Relaxed point defects in YTa7O19 (P-6c2)

Each is one defect in a periodic cell, named by the atoms that it adds and removes. Nearby atoms may have rearranged, and its site needn't be the most stable one. Unless it was free, the lattice is the bulk crystal's, which may come from another functional.

One interstitial Co atom (CoO114Ta42Y6, charge -1), loosely relaxed in r2SCAN:
163
Lattice="9.3167 5.379 0 0 10.758 0 0 0 19.904" pbc="T T T"
Ta 0.007 3.603 0.01
O 4.933 9.222 0.996
O 1.904 10.329 1.014
O 1.654 3.862 1.108
O 5.132 4.892 1.104
O 2.537 7.423 1.132
O 8.722 7.43 1.09
O 8.282 10.281 1.086
O 5.66 12.797 1.074
O 7.819 14.645 1.093
Co 3.675 10.679 1.526
O 9.24 5.383 2.615
O 6.225 10.767 2.613
O 3.102 5.364 2.669
O 3.793 2.928 2.954
O 0.693 5.94 3.04
O 4.718 7.223 2.998
O 0.756 8.577 3.037
O 7.727 12.579 3.044
O 1.461 1.748 3.076
Ta 2.038 3.658 3.086
Ta 5.121 5.349 3.075
O 6.987 5.876 3.055
Ta 2.184 7.16 3.104
Ta 8.488 7.22 3.112
O 7.037 8.576 3.061
Ta 5.044 9.173 3.095
Ta 1.89 10.532 3.112
Ta 8.178 10.597 3.108
Ta 5.369 12.531 3.083
Ta 8.124 14.516 3.094
O 0.044 3.626 3.294
O 6.14 3.616 3.278
O 3.069 8.904 3.436
O 3.934 11.14 3.359
O 2.098 4.022 4.964
O 4.791 5.163 4.959
O 2.459 6.887 4.988
O 8.668 6.962 4.994
O 5.27 9.354 5.004
O 7.901 10.546 4.991
O 1.657 10.554 5.035
O 5.631 12.35 4.992
O 8.253 14.816 4.978
O 0.015 3.582 6.647
O 6.231 3.598 6.68
O 3.111 8.964 6.657
Ta 5.095 5.237 6.841
Ta 5.38 12.553 6.839
O 1.601 1.809 6.945
O 3.899 3.133 6.894
Ta 2.004 3.737 6.85
O 0.781 5.83 6.925
O 6.981 5.85 6.912
Ta 2.256 7.173 6.852
O 4.673 7.173 6.91
Ta 8.444 7.177 6.874
O 0.766 8.48 6.906
Ta 5.099 9.123 6.855
Ta 2.008 10.638 6.865
Ta 8.217 10.613 6.876
O 3.91 11.206 6.895
O 7.777 12.554 6.922
Ta 8.219 14.496 6.861
O 6.999 8.509 6.969
O 0.009 0.004 7.365
O 3.115 5.377 7.353
O 6.227 10.759 7.369
O 1.653 3.859 8.848
O 5.168 4.89 8.848
O 2.525 7.406 8.852
O 8.748 7.412 8.859
O 4.76 9.225 8.867
O 2.065 10.253 8.866
O 8.285 10.265 8.863
O 5.625 12.792 8.858
O 7.867 14.615 8.851
Ta 6.212 3.588 9.928
Y 3.116 5.391 9.948
Ta 3.12 8.963 9.95
Y 6.21 10.759 9.95
Ta 0.019 3.591 9.95
Y 0.019 10.754 9.956
O 4.578 3.857 11.049
O 0.602 2.035 11.06
O 1.066 4.876 11.056
O 7.273 4.869 11.052
O 3.696 7.409 11.061
O 1.469 9.229 11.061
O 7.683 9.23 11.053
O 4.164 10.255 11.059
O 6.806 12.796 11.054
O 0.009 0.006 12.544
O 3.11 5.38 12.545
O 6.22 10.758 12.54
Ta 0.882 1.792 13.042
O 2.341 3.133 12.992
Ta 4.235 3.731 13.031
Ta 1.128 5.229 13.044
Ta 7.335 5.231 13.028
O 5.447 5.839 12.984
O 1.553 7.172 13.001
O 7.743 7.171 12.982
O 5.442 8.502 12.994
Ta 1.123 9.106 13.041
Ta 7.328 9.097 13.032
Ta 4.237 10.613 13.048
O 2.354 11.236 12.995
O 8.568 11.238 12.984
Ta 7.089 12.549 13.027
O 4.652 12.556 12.983
O 8.553 13.886 12.986
Ta 3.967 7.169 13.056
O 0.004 3.588 13.246
O 3.112 8.972 13.247
O 6.221 14.346 13.254
O 0.617 1.56 14.916
O 4.139 4.061 14.91
O 1.455 5.141 14.917
O 7.669 5.151 14.907
O 3.732 6.931 14.922
O 7.256 9.445 14.91
O 1.041 9.455 14.911
O 4.568 10.519 14.914
O 6.832 12.311 14.906
O 0.003 3.595 16.571
O 6.209 3.595 16.567
O 3.105 8.968 16.573
Ta 0.859 1.798 16.796
O 2.331 3.136 16.841
Ta 4.223 3.739 16.786
Ta 1.123 5.23 16.796
Ta 7.33 5.236 16.778
O 5.451 5.846 16.825
O 1.526 7.169 16.829
Ta 3.981 7.185 16.818
O 7.759 7.178 16.839
O 5.457 8.501 16.834
Ta 1.112 9.095 16.794
Ta 7.331 9.115 16.789
Ta 4.211 10.626 16.804
O 2.336 11.244 16.833
O 8.551 11.229 16.844
O 4.648 12.566 16.837
Ta 7.073 12.555 16.78
O 8.538 13.891 16.812
O 3.106 5.385 17.277
O 9.313 5.384 17.297
O 6.214 10.768 17.294
O 4.146 10.242 18.73
O 0.583 2.052 18.778
O 4.554 3.869 18.783
O 1.067 4.878 18.786
O 7.238 4.885 18.768
O 3.727 7.375 18.781
O 1.438 9.2 18.755
O 7.71 9.239 18.767
O 6.808 12.831 18.758
Y 9.244 5.422 19.846
Y 6.271 10.763 19.842
Ta 6.193 3.592 19.892
Y 3.117 5.396 19.869
Ta 3.068 8.971 19.894

One interstitial Co atom (CoO114Ta42Y6, atomic moments summing to 1.2 μB), loosely relaxed in r2SCAN:
163
Lattice="9.3167 5.379 0 0 10.758 0 0 0 19.904" pbc="T T T"
Ta 3.095 8.947 0.014
O 5.616 12.774 1.046
O 1.653 3.835 1.065
O 5.174 4.899 1.084
O 2.51 7.384 1.089
O 8.752 7.386 1.122
O 4.739 9.203 1.095
O 2.046 10.249 1.114
O 8.274 10.226 1.087
O 7.867 14.612 1.107
O 3.109 5.384 2.595
O 6.204 10.726 2.555
O 0.014 10.732 2.673
O 3.914 3.162 2.95
O 1.647 1.829 3.032
Ta 1.937 3.795 3.04
O 0.784 5.732 3.039
O 6.932 5.901 3.048
O 0.693 8.328 3.029
O 3.931 11.209 3.048
Ta 5.441 12.547 3.033
O 7.699 12.499 3.039
Ta 5.093 5.24 3.062
Ta 8.409 7.143 3.098
Ta 2.24 7.152 3.101
O 4.646 7.179 3.092
O 6.979 8.54 3.061
Ta 5.049 9.124 3.099
Ta 8.167 10.537 3.093
Ta 2.035 10.7 3.091
Ta 8.236 14.434 3.089
O 6.242 14.358 3.243
O 9.311 8.916 3.321
O 3.057 8.965 3.27
Co 3.912 2.989 4.981
O 2.105 4 4.977
O 4.756 5.003 4.98
O 2.452 6.915 4.981
O 8.695 6.912 4.972
O 5.151 9.436 4.979
O 1.725 10.534 4.975
O 7.876 10.544 4.979
O 5.508 12.393 4.979
O 8.262 14.763 4.973
O 9.313 8.935 6.626
O 6.225 3.594 6.711
O 3.076 8.955 6.683
Ta 8.447 7.148 6.849
O 1.599 1.819 6.914
Ta 1.941 3.787 6.916
Ta 5.106 5.252 6.896
O 0.775 5.753 6.924
O 6.973 5.863 6.896
Ta 2.219 7.159 6.86
O 4.69 7.175 6.87
O 0.701 8.371 6.917
O 6.992 8.527 6.898
Ta 5.07 9.112 6.86
Ta 8.168 10.556 6.865
Ta 2.031 10.673 6.859
O 3.912 11.218 6.908
Ta 5.423 12.543 6.926
O 7.709 12.513 6.914
Ta 8.212 14.461 6.858
O 3.892 3.138 7.016
O 3.112 5.387 7.338
O 0.018 10.732 7.302
O 6.204 10.728 7.394
O 8.753 7.394 8.835
O 2.052 10.245 8.842
O 7.861 14.612 8.849
O 1.649 3.843 8.885
O 5.174 4.899 8.868
O 2.518 7.384 8.861
O 4.744 9.207 8.858
O 8.272 10.232 8.868
O 5.617 12.771 8.91
Ta 3.099 8.95 9.944
Y 3.106 5.378 9.993
Ta 9.305 8.949 9.965
Y 0.011 10.744 9.958
Y 6.206 10.74 9.983
Ta 6.225 14.344 9.967
O 0.576 2.01 11.068
O 4.582 3.851 11.066
O 1.044 4.857 11.071
O 7.279 4.866 11.068
O 3.691 7.404 11.07
O 1.462 9.224 11.062
O 7.668 9.203 11.067
O 4.154 10.232 11.062
O 6.824 12.795 11.072
O 3.108 5.369 12.548
O 6.213 10.749 12.54
O 0.004 10.746 12.566
O 2.339 3.116 13
O 5.449 5.844 13.002
O 1.536 7.156 13.002
O 7.741 7.165 13.01
O 5.435 8.507 13.012
Ta 1.113 9.086 13.05
O 2.356 11.226 12.998
O 8.547 11.202 13.01
O 4.659 12.541 12.999
O 8.55 13.863 13.013
Ta 0.877 1.776 13.05
Ta 4.228 3.713 13.051
Ta 1.12 5.216 13.053
Ta 7.333 5.23 13.055
Ta 3.973 7.162 13.052
Ta 7.331 9.098 13.056
Ta 4.23 10.594 13.051
Ta 7.077 12.539 13.054
O 0.004 3.57 13.263
O 3.103 8.957 13.262
O 6.217 14.342 13.265
O 0.626 1.54 14.928
O 4.143 4.049 14.93
O 1.457 5.124 14.93
O 7.671 5.131 14.929
O 3.721 6.92 14.93
O 1.042 9.429 14.928
O 7.245 9.438 14.931
O 4.554 10.517 14.931
O 6.826 12.301 14.931
O 0.003 3.574 16.596
O 3.106 8.956 16.596
O 6.215 14.34 16.595
Ta 0.872 1.778 16.804
Ta 4.225 3.711 16.807
Ta 1.12 5.22 16.805
Ta 7.334 5.224 16.801
Ta 3.975 7.161 16.807
O 7.747 7.163 16.849
Ta 1.118 9.091 16.805
Ta 7.33 9.096 16.806
Ta 4.228 10.596 16.812
Ta 7.081 12.54 16.809
O 8.55 13.87 16.846
O 2.337 3.114 16.859
O 5.452 5.844 16.856
O 1.537 7.159 16.858
O 5.438 8.503 16.851
O 2.349 11.22 16.86
O 8.551 11.208 16.852
O 4.652 12.541 16.864
O 3.108 5.368 17.312
O 0.004 10.747 17.296
O 6.214 10.75 17.319
O 0.576 2.01 18.79
O 4.583 3.851 18.792
O 1.043 4.859 18.788
O 7.279 4.866 18.791
O 3.694 7.406 18.789
O 1.463 9.227 18.795
O 7.669 9.204 18.792
O 4.153 10.234 18.798
O 6.825 12.795 18.788
Y 3.106 5.379 19.868
Ta 9.309 8.948 19.894
Y 0.011 10.744 19.888
Y 6.206 10.738 19.881
Ta 6.224 14.347 19.893

One interstitial Co atom (CoO114Ta42Y6, charge +2, atomic moments summing to 1 μB), loosely relaxed in r2SCAN:
163
Lattice="9.3167 5.379 0 0 10.758 0 0 0 19.904" pbc="T T T"
Ta 3.093 8.953 0.007
O 1.664 3.823 1.081
O 5.159 4.882 1.115
O 2.522 7.389 1.115
O 8.776 7.392 1.149
O 4.731 9.205 1.121
O 2.044 10.247 1.134
O 8.285 10.205 1.121
O 5.572 12.788 1.062
O 7.862 14.614 1.116
O 3.113 5.383 2.622
O 6.204 10.712 2.555
O 0.034 10.712 2.694
O 1.625 1.838 3.022
Ta 1.909 3.806 3.012
O 6.959 5.887 3.046
O 0.661 8.276 3.032
O 3.94 11.227 3.037
Ta 5.474 12.53 2.992
O 3.903 3.145 3.074
Ta 5.111 5.252 3.059
O 0.787 5.703 3.056
Ta 8.439 7.135 3.109
Ta 2.224 7.152 3.099
O 4.684 7.177 3.112
O 7.001 8.542 3.074
Ta 5.055 9.105 3.104
Ta 8.16 10.519 3.101
Ta 2.059 10.714 3.094
O 7.667 12.485 3.053
Ta 8.231 14.442 3.094
O 6.24 14.35 3.23
O 3.053 8.963 3.287
O 0.001 3.539 3.415
Co 3.913 3.026 4.978
O 2.233 3.948 4.978
O 4.777 4.986 4.978
O 2.46 6.917 4.979
O 8.706 6.872 4.978
O 5.14 9.478 4.979
O 7.813 10.538 4.979
O 1.741 10.561 4.979
O 5.406 12.511 4.978
O 8.255 14.757 4.978
O 0.001 3.542 6.539
O 3.056 8.962 6.67
O 6.237 14.349 6.726
Ta 8.446 7.135 6.847
O 4.694 7.176 6.846
O 1.617 1.838 6.933
O 3.9 3.144 6.883
Ta 1.909 3.807 6.946
Ta 5.113 5.253 6.899
O 0.786 5.705 6.902
O 6.966 5.88 6.908
Ta 2.219 7.155 6.86
O 0.66 8.281 6.924
O 7.004 8.541 6.886
Ta 5.06 9.102 6.855
Ta 8.16 10.522 6.858
Ta 2.06 10.713 6.865
O 3.937 11.232 6.92
O 7.668 12.487 6.904
Ta 8.227 14.447 6.863
Ta 5.472 12.53 6.966
O 3.114 5.385 7.331
O 0.037 10.713 7.267
O 6.204 10.712 7.401
O 5.16 4.883 8.842
O 2.524 7.389 8.842
O 8.777 7.394 8.809
O 4.731 9.207 8.836
O 2.046 10.248 8.824
O 8.286 10.209 8.837
O 7.86 14.615 8.842
O 1.664 3.826 8.875
O 5.573 12.789 8.894
Ta 6.235 3.6 9.992
Y 3.109 5.39 10.023
Ta 9.298 8.94 9.989
Ta 3.093 8.954 9.951
Y 0.017 10.742 9.974
Y 6.195 10.724 10.001
O 4.151 10.233 11.05
O 6.818 12.795 11.046
O 0.571 2.005 11.065
O 4.589 3.868 11.061
O 1.039 4.855 11.056
O 7.274 4.882 11.063
O 3.683 7.413 11.064
O 1.458 9.229 11.056
O 7.659 9.196 11.05
O 3.102 5.375 12.536
O 6.208 10.751 12.518
O 0.002 10.747 12.572
O 2.339 3.131 12.998
O 5.436 5.845 13.005
O 1.53 7.15 12.997
O 7.721 7.174 13.008
O 5.424 8.521 13.011
O 2.37 11.25 12.992
O 8.532 11.184 13
O 4.677 12.549 12.995
O 8.546 13.845 12.997
Ta 0.89 1.774 13.057
Ta 4.232 3.724 13.055
Ta 1.115 5.21 13.056
Ta 7.327 5.249 13.063
Ta 3.965 7.172 13.057
Ta 1.096 9.072 13.054
Ta 7.329 9.108 13.059
Ta 4.228 10.596 13.052
Ta 7.063 12.539 13.053
O 0.001 3.564 13.253
O 6.221 3.592 13.255
O 3.09 8.964 13.257
O 0.629 1.543 14.93
O 4.144 4.056 14.931
O 1.444 5.128 14.931
O 7.668 5.136 14.931
O 3.71 6.926 14.931
O 1.029 9.417 14.93
O 7.237 9.438 14.931
O 4.552 10.528 14.931
O 6.837 12.304 14.931
O 0.001 3.566 16.609
O 6.221 3.592 16.607
O 3.092 8.964 16.604
Ta 0.888 1.775 16.802
Ta 4.231 3.724 16.805
Ta 1.116 5.212 16.805
Ta 7.327 5.248 16.797
Ta 3.967 7.172 16.803
Ta 1.099 9.075 16.806
Ta 7.329 9.108 16.801
Ta 4.228 10.596 16.809
Ta 7.065 12.54 16.808
O 2.339 3.13 16.865
O 5.438 5.846 16.856
O 1.53 7.152 16.865
O 7.724 7.174 16.855
O 5.425 8.521 16.852
O 2.368 11.247 16.869
O 8.534 11.186 16.861
O 4.675 12.549 16.869
O 8.546 13.849 16.865
O 3.103 5.375 17.325
O 0.002 10.748 17.291
O 6.209 10.752 17.343
O 0.572 2.005 18.796
O 4.591 3.87 18.799
O 1.039 4.855 18.806
O 7.274 4.883 18.799
O 3.685 7.414 18.797
O 1.46 9.231 18.805
O 7.66 9.198 18.81
O 4.152 10.235 18.812
O 6.819 12.796 18.816
Y 3.109 5.391 19.839
Ta 6.236 3.601 19.87
Ta 9.299 8.94 19.872
Y 0.018 10.742 19.884
Y 6.196 10.723 19.861

One interstitial Co atom (CoO114Ta42Y6, charge +4, atomic moments summing to 2.8 μB), loosely relaxed in r2SCAN:
163
Lattice="9.3167 5.379 0 0 10.758 0 0 0 19.904" pbc="T T T"
Ta 3.094 8.943 0.001
O 1.705 3.808 1.051
O 5.15 4.921 1.106
O 2.55 7.36 1.131
O 4.734 9.195 1.125
O 2.049 10.235 1.143
O 8.313 10.193 1.126
O 5.48 12.823 1.067
O 7.845 14.609 1.12
O 8.801 7.405 1.156
O 6.223 10.703 2.505
O 3.14 5.363 2.72
O 0.05 10.697 2.709
Ta 1.871 3.825 2.938
Ta 5.516 12.506 2.926
O 1.589 1.842 2.998
Ta 5.176 5.323 2.987
O 0.79 5.687 3.026
O 7.002 5.898 3.044
O 0.637 8.252 3.045
O 3.969 11.221 3.035
Ta 8.501 7.146 3.112
Ta 2.214 7.156 3.099
O 4.727 7.199 3.133
O 7.034 8.559 3.085
Ta 5.066 9.123 3.104
Ta 8.16 10.505 3.099
Ta 2.076 10.716 3.091
O 7.631 12.483 3.07
Ta 8.223 14.45 3.091
O 3.844 3.075 3.179
O 6.207 3.599 3.186
O 3.059 8.958 3.292
O 0.017 3.555 3.485
Co 3.956 3.22 4.979
O 2.266 3.852 4.978
O 4.803 4.933 4.979
O 2.458 6.904 4.979
O 8.731 6.851 4.978
O 5.16 9.521 4.979
O 1.769 10.581 4.979
O 7.8 10.573 4.979
O 5.247 12.669 4.979
O 8.2 14.751 4.978
O 0.017 3.556 6.471
O 3.06 8.957 6.665
O 3.843 3.074 6.778
O 6.205 3.599 6.771
Ta 8.505 7.146 6.845
O 4.735 7.199 6.825
O 0.79 5.688 6.932
O 7.008 5.892 6.911
Ta 2.21 7.158 6.86
O 0.636 8.254 6.912
O 7.036 8.559 6.874
Ta 5.068 9.122 6.854
Ta 8.16 10.506 6.859
Ta 2.077 10.715 6.868
O 3.968 11.223 6.922
O 7.631 12.484 6.887
Ta 8.22 14.453 6.866
O 1.585 1.843 6.958
Ta 1.871 3.826 7.02
Ta 5.177 5.324 6.972
Ta 5.516 12.507 7.032
O 3.14 5.364 7.234
O 0.052 10.697 7.251
O 6.223 10.704 7.451
O 2.552 7.36 8.825
O 8.802 7.406 8.802
O 4.734 9.197 8.832
O 2.05 10.236 8.815
O 8.314 10.196 8.832
O 7.845 14.61 8.837
O 1.706 3.81 8.905
O 5.151 4.923 8.852
O 5.48 12.824 8.89
Ta 6.249 3.612 10.037
Ta 3.094 8.944 9.957
Ta 9.281 8.936 10.026
Y 0.033 10.74 9.994
Y 6.183 10.689 10.034
Y 3.102 5.401 10.093
O 7.639 9.175 11.043
O 4.146 10.22 11.048
O 6.813 12.789 11.014
O 0.569 1.996 11.069
O 4.59 3.878 11.058
O 1.026 4.859 11.055
O 7.271 4.902 11.057
O 3.679 7.415 11.072
O 1.46 9.221 11.052
O 3.097 5.373 12.534
O 6.205 10.749 12.502
O 9.315 16.122 12.57
O 2.339 3.13 12.999
O 5.432 5.844 13.009
O 1.522 7.143 12.998
O 7.711 7.175 13.019
O 5.418 8.525 13.02
O 8.519 11.174 13
O 2.372 11.251 12.992
O 4.685 12.548 12.991
O 8.538 13.835 12.98
Ta 0.894 1.769 13.063
Ta 4.228 3.721 13.061
Ta 1.107 5.209 13.063
Ta 7.325 5.256 13.073
Ta 3.964 7.174 13.068
Ta 1.088 9.062 13.057
Ta 7.325 9.108 13.07
Ta 4.223 10.591 13.057
Ta 7.055 12.536 13.056
O 6.221 3.592 13.233
O 9.313 8.938 13.244
O 3.083 8.963 13.264
O 0.622 1.538 14.93
O 4.151 4.051 14.931
O 1.439 5.119 14.931
O 7.666 5.122 14.931
O 3.696 6.913 14.931
O 1.012 9.406 14.93
O 7.231 9.45 14.931
O 4.556 10.534 14.931
O 6.844 12.313 14.931
O 6.22 3.592 16.628
O 9.313 8.939 16.618
O 3.084 8.962 16.597
Ta 0.892 1.769 16.796
Ta 4.227 3.72 16.799
Ta 1.107 5.211 16.798
Ta 7.326 5.255 16.788
Ta 3.966 7.173 16.793
O 7.714 7.175 16.844
O 5.42 8.525 16.843
Ta 1.09 9.065 16.803
Ta 7.325 9.108 16.79
Ta 4.223 10.591 16.803
Ta 7.057 12.537 16.805
O 2.339 3.128 16.863
O 5.434 5.845 16.852
O 1.521 7.145 16.864
O 2.37 11.248 16.868
O 8.521 11.176 16.861
O 4.683 12.547 16.871
O 8.538 13.838 16.881
O 3.098 5.373 17.327
O 9.315 16.122 17.292
O 6.205 10.75 17.358
O 0.57 1.996 18.793
O 4.591 3.879 18.803
O 1.027 4.859 18.806
O 7.271 4.903 18.805
O 3.681 7.415 18.789
O 1.461 9.223 18.809
O 7.64 9.176 18.817
O 4.147 10.221 18.813
O 6.814 12.79 18.847
Ta 6.249 3.612 19.824
Y 3.102 5.402 19.768
Ta 9.282 8.936 19.835
Y 6.184 10.688 19.827
Y 0.033 10.739 19.866
